Relaxed structures: Pm-3m SrTl(111) on P4/nmm InBi(001)

5 cells of SrTl(111) on 6 of InBi(001), with [1-21] along [100]; the film is strained by +2.4% and −1.5% in the plane and +0.0% along its normal. The learned potential PET-MAD placed the film on the substrate, for up to three pairs of terminations. DFT then relaxed up to 6 Å on each side of the interface, with the rest of the substrate held and the rest of the film rigid, and the same atoms of each slab alone.

The interface (36 Bi, 36 In, 25 Sr and 25 Tl atoms), relaxed in r2SCAN+rVV10:
122
Lattice="-9.7347 0 0 -4.8673 -14.602 0 0 0 40.32" pbc="T T F"
Bi -9.722 -12.161 7.328
Bi -4.854 -12.161 7.328
Bi -9.722 -7.294 7.328
Bi -4.854 -7.294 7.328
Bi -9.721 -2.426 7.328
Bi -4.854 -2.426 7.328
In -9.732 -14.597 9.118
In -4.865 -14.597 9.118
In -12.155 -12.165 9.115
In -7.288 -12.165 9.115
In -9.732 -9.73 9.118
In -4.865 -9.73 9.118
In -12.155 -7.297 9.115
In -7.288 -7.297 9.115
In -9.732 -4.862 9.118
In -4.865 -4.862 9.118
In -7.288 -2.43 9.115
In -2.421 -2.43 9.115
Bi -12.169 -14.598 11
Bi -7.302 -14.598 11
Bi -12.169 -9.731 11
Bi -7.302 -9.731 11
Bi -7.302 -4.864 11
Bi -2.435 -4.864 11
Bi -9.735 -12.168 12.325
Bi -4.867 -12.168 12.325
Bi -9.735 -7.301 12.325
Bi -4.867 -7.301 12.325
Bi -9.735 -2.434 12.325
Bi -4.867 -2.434 12.325
In -12.168 -12.168 14.222
In -7.301 -12.168 14.222
In -9.735 -9.735 14.222
In -4.867 -9.735 14.222
In -7.301 -7.301 14.222
In -2.434 -7.301 14.222
In -9.735 -4.867 14.222
In -4.867 -4.867 14.222
In -7.301 -2.434 14.222
In -2.434 -2.434 14.222
In -4.867 0 14.222
In 0 0 14.222
Bi -12.168 -9.735 16.119
Bi -7.301 -9.735 16.119
Bi -7.301 -4.867 16.119
Bi -2.434 -4.867 16.119
Bi -7.301 0 16.119
Bi -2.434 0 16.119
Bi -4.755 -11.891 17.506
Bi -9.732 -7.559 17.494
Bi -9.934 -12.326 17.659
Bi -5.102 -2.285 17.743
Bi -4.921 -6.828 17.936
In -9.83 -0.474 18.218
Bi -10.017 -3.781 18.437
In -7.251 -12.121 19.093
In -4.774 -9.521 19.304
In -11.986 -7.243 19.342
In -9.745 -9.898 19.393
In -12.319 -12.344 19.543
In -7.556 -7.184 19.533
In -2.633 -2.361 19.581
In -7.604 -2.264 19.559
In -9.698 -14.542 19.673
In -5.301 -4.457 19.775
Bi -6.644 -14.395 20.935
In -10.823 -5.29 21.035
Bi -7.128 -9.898 21.275
Bi -12.14 -9.778 21.445
Bi -12.294 -14.577 21.627
Bi -7.578 -5.05 21.791
Sr -4.572 -6.929 21.951
Bi -3.55 -3.661 22.185
Sr -4.712 -11.981 22.444
Sr -9.749 -2.473 22.432
Sr -9.496 -8.094 22.574
Sr -4.418 -0.251 22.978
Tl -11.137 -11.792 23.988
Tl -11.324 -5.684 24.11
Tl -6.263 -3.01 24.089
Tl -6.244 -8.785 24.241
Tl -6.204 -14.513 24.279
Sr -7.915 -11.612 25.039
Sr -12.647 -8.831 25.056
Sr -7.759 -0.048 25.123
Sr -7.82 -5.783 25.158
Sr -3.004 -2.867 25.328
Tl -4.571 -11.696 26.092
Tl -4.565 -5.838 26.132
Tl -9.396 -8.751 26.172
Tl -9.441 -2.916 26.206
Tl -9.43 -14.501 26.363
Sr -6.149 -14.559 27.548
Sr -11.07 -11.636 27.505
Sr -6.156 -8.774 27.54
Sr -11.046 -5.842 27.491
Sr -6.187 -2.913 27.536
Tl -12.643 -14.587 28.565
Tl -7.776 -11.667 28.565
Tl -12.643 -8.747 28.565
Tl -7.776 -5.826 28.565
Tl -2.908 -2.906 28.565
Sr -9.39 -14.59 29.71
Sr -4.523 -11.67 29.71
Sr -9.39 -8.75 29.71
Sr -4.523 -5.829 29.71
Sr -9.39 -2.909 29.71
Tl -6.137 -14.588 31.249
Tl -11.005 -11.668 31.249
Tl -6.137 -8.748 31.249
Tl -11.005 -5.827 31.249
Tl -6.137 -2.907 31.249
Sr -12.591 -14.587 32.212
Sr -7.723 -11.667 32.212
Sr -12.591 -8.746 32.212
Sr -7.723 -5.826 32.212
Sr -2.856 -2.906 32.212
Tl -9.27 -14.583 33.01
Tl -4.402 -11.663 33.01
Tl -9.27 -8.742 33.01
Tl -4.402 -5.822 33.01
Tl -9.27 -2.902 33.01

The strained slab of Pm-3m SrTl(111) alone (25 Sr and 25 Tl atoms), relaxed in r2SCAN+rVV10:
50
Lattice="-9.7347 0 0 -4.8673 -14.602 0 0 0 24" pbc="T T F"
Sr -9.515 -14.583 6.908
Sr -4.648 -11.659 6.903
Sr -9.513 -8.746 6.905
Sr -4.64 -5.818 6.91
Sr -9.509 -2.901 6.906
Tl -6.26 -14.578 8.009
Tl -11.132 -11.657 8.014
Tl -6.263 -8.739 8.015
Tl -11.119 -5.816 8.008
Tl -6.257 -2.891 8.014
Sr -12.724 -14.587 9.206
Sr -7.854 -11.667 9.204
Sr -2.989 -8.741 9.204
Sr -7.857 -5.824 9.204
Sr -2.984 -2.906 9.202
Tl -9.439 -14.594 10.335
Tl -4.57 -11.66 10.333
Tl -9.437 -8.748 10.334
Tl -4.572 -5.824 10.341
Tl -9.438 -2.903 10.335
Sr -6.196 -14.589 11.569
Sr -11.063 -11.672 11.566
Sr -6.198 -8.749 11.57
Sr -11.063 -5.828 11.572
Sr -6.192 -2.909 11.57
Tl -12.673 -14.587 12.653
Tl -7.806 -11.667 12.653
Tl -2.939 -8.746 12.653
Tl -7.806 -5.826 12.653
Tl -2.939 -2.905 12.653
Sr -9.421 -14.59 13.798
Sr -4.553 -11.67 13.798
Sr -9.421 -8.749 13.798
Sr -4.553 -5.829 13.798
Sr -9.421 -2.908 13.798
Tl -6.168 -14.588 15.336
Tl -11.035 -11.668 15.336
Tl -6.168 -8.747 15.336
Tl -11.035 -5.827 15.336
Tl -6.168 -2.906 15.336
Sr -12.621 -14.587 16.299
Sr -7.754 -11.666 16.299
Sr -12.621 -8.746 16.299
Sr -7.754 -5.826 16.299
Sr -2.886 -2.905 16.299
Tl -9.3 -14.583 17.097
Tl -4.433 -11.662 17.097
Tl -9.3 -8.742 17.097
Tl -4.433 -5.822 17.097
Tl -9.3 -2.901 17.097

The interface (36 Bi, 36 In, 25 Sr and 25 Tl atoms), relaxed in r2SCAN+rVV10:
122
Lattice="-9.7347 0 0 -4.8673 -14.602 0 0 0 40.32" pbc="T T F"
Bi -9.722 -12.161 7.319
Bi -4.854 -12.161 7.319
Bi -9.722 -7.294 7.319
Bi -4.854 -7.294 7.319
Bi -9.721 -2.426 7.319
Bi -4.854 -2.426 7.319
In -9.732 -14.597 9.109
In -4.865 -14.597 9.109
In -12.155 -12.165 9.106
In -7.288 -12.165 9.106
In -9.732 -9.73 9.109
In -4.865 -9.73 9.109
In -12.155 -7.297 9.106
In -7.288 -7.297 9.106
In -9.732 -4.862 9.109
In -4.865 -4.862 9.109
In -7.288 -2.43 9.106
In -2.421 -2.43 9.106
Bi -12.169 -14.598 10.991
Bi -7.302 -14.598 10.991
Bi -12.169 -9.731 10.991
Bi -7.302 -9.731 10.991
Bi -7.302 -4.864 10.991
Bi -2.435 -4.864 10.991
Bi -9.735 -12.168 12.315
Bi -4.867 -12.168 12.315
Bi -9.735 -7.301 12.315
Bi -4.867 -7.301 12.315
Bi -9.735 -2.434 12.315
Bi -4.867 -2.434 12.315
In -12.168 -12.168 14.213
In -7.301 -12.168 14.213
In -9.735 -9.735 14.213
In -4.867 -9.735 14.213
In -7.301 -7.301 14.213
In -2.434 -7.301 14.213
In -9.735 -4.867 14.213
In -4.867 -4.867 14.213
In -7.301 -2.434 14.213
In -2.434 -2.434 14.213
In -4.867 0 14.213
In 0 0 14.213
Bi -12.168 -9.735 16.11
Bi -7.301 -9.735 16.11
Bi -7.301 -4.867 16.11
Bi -2.434 -4.867 16.11
Bi -7.301 0 16.11
Bi -2.434 0 16.11
Bi -9.556 -12.172 17.517
Bi -4.773 -2.711 17.566
Bi -9.68 -6.639 17.798
Bi -5.629 -12.198 17.895
Bi -5.091 -7.54 17.855
Bi -9.831 -2.446 17.896
In -12.423 -12.193 18.406
In -9.41 -9.445 18.944
In -4.555 -0.163 19.111
In -12.158 -7.638 19.245
In -7.207 -2.301 19.311
In -4.839 -5.007 19.678
In -0.374 -0.013 19.669
In -5.264 -9.865 19.819
In -7.379 -6.716 19.85
In -2.645 -2.884 19.828
In -7.806 -12.039 20.13
In -10.117 -4.747 20.098
Bi -12.035 -14.175 20.705
Bi -11.87 -10.329 20.689
Bi -8.073 -9.018 21.721
Bi -2.819 -0.432 21.657
Bi -7.335 -4.042 21.793
Bi -3.205 -6.835 22.133
Tl -9.969 -12.343 22.428
Tl -4.266 -3.822 22.533
Tl -4.515 -9.658 22.685
Tl -9.715 -6.357 22.668
Tl -9.278 -0.324 22.851
Sr -1.129 -3.305 23.344
Sr -6.548 -12.169 23.389
Sr -5.969 -0.983 23.5
Sr -6.278 -6.693 23.61
Sr -10.941 -9.325 23.759
Tl -12.832 -12.384 24.725
Tl -7.837 -3.524 25.073
Tl -2.905 -0.602 25.094
Tl -7.807 -9.454 25.15
Tl -2.89 -6.42 25.198
Sr -9.562 -12.356 26.087
Sr -4.461 -9.489 26.124
Sr -4.502 -3.588 26.113
Sr -9.347 -0.572 26.148
Sr -9.377 -6.421 26.19
Tl -6.191 -12.331 26.983
Tl -1.219 -3.488 27.029
Tl -6.091 -6.533 27.14
Tl -6.11 -0.674 27.099
Tl -10.96 -9.366 27.244
Sr -12.615 -12.328 28.445
Sr -7.748 -9.408 28.445
Sr -2.881 -6.488 28.445
Sr -7.748 -3.567 28.445
Sr -2.881 -0.647 28.445
Tl -9.369 -12.327 29.624
Tl -4.502 -9.406 29.624
Tl -9.369 -6.486 29.624
Tl -4.502 -3.565 29.624
Tl -9.369 -0.645 29.624
Sr -6.092 -12.326 30.763
Sr -10.96 -9.405 30.763
Sr -6.092 -6.485 30.763
Sr -1.225 -3.564 30.763
Sr -6.092 -0.644 30.763
Tl -12.551 -12.324 31.966
Tl -7.684 -9.404 31.966
Tl -2.817 -6.483 31.966
Tl -7.684 -3.563 31.966
Tl -2.817 -0.643 31.966
Sr -9.309 -12.325 33.05
Sr -4.441 -9.404 33.05
Sr -9.308 -6.484 33.05
Sr -4.441 -3.563 33.05
Sr -9.309 -0.643 33.05

The strained slab of Pm-3m SrTl(111) alone (25 Sr and 25 Tl atoms), relaxed in r2SCAN+rVV10:
50
Lattice="-9.7347 0 0 -4.8673 -14.602 0 0 0 24" pbc="T T F"
Tl -13.421 -13.79 6.707
Tl -3.728 -10.732 6.742
Sr -10.331 -2.039 6.795
Tl -10.666 -12.3 6.9
Tl -3.334 -3.898 7.341
Tl -10.273 -5.37 7.432
Sr -6.684 -12.321 7.606
Sr -10.733 -8.967 7.705
Sr -5.9 -1.114 7.674
Sr -6.281 -6.354 7.894
Tl -7.995 -3.552 9.075
Tl -2.977 -6.441 9.154
Tl -2.86 -0.789 9.165
Tl -7.741 -9.413 9.282
Tl -12.661 -12.311 9.471
Sr -4.431 -9.391 10.151
Sr -9.421 -12.396 10.27
Sr -9.309 -0.529 10.283
Sr -9.365 -6.544 10.433
Sr -4.682 -3.623 10.403
Tl -1.289 -3.559 10.536
Tl -6.138 -12.222 11.258
Tl -10.914 -9.466 11.38
Tl -6.126 -6.604 11.368
Tl -6.065 -0.647 11.38
Sr -12.612 -12.344 12.645
Sr -7.745 -9.424 12.645
Sr -2.878 -6.503 12.645
Sr -7.745 -3.583 12.645
Sr -2.878 -0.662 12.645
Tl -9.366 -12.342 13.824
Tl -4.498 -9.422 13.824
Tl -9.366 -6.501 13.824
Tl -4.498 -3.581 13.824
Tl -9.366 -0.661 13.824
Sr -6.089 -12.341 14.963
Sr -10.956 -9.421 14.963
Sr -6.089 -6.5 14.963
Sr -1.222 -3.58 14.963
Sr -6.089 -0.66 14.963
Tl -12.548 -12.34 16.166
Tl -7.681 -9.419 16.166
Tl -2.813 -6.499 16.166
Tl -7.681 -3.579 16.166
Tl -2.813 -0.658 16.166
Sr -9.305 -12.34 17.25
Sr -4.438 -9.42 17.25
Sr -9.305 -6.5 17.25
Sr -4.438 -3.579 17.25
Sr -9.305 -0.659 17.25
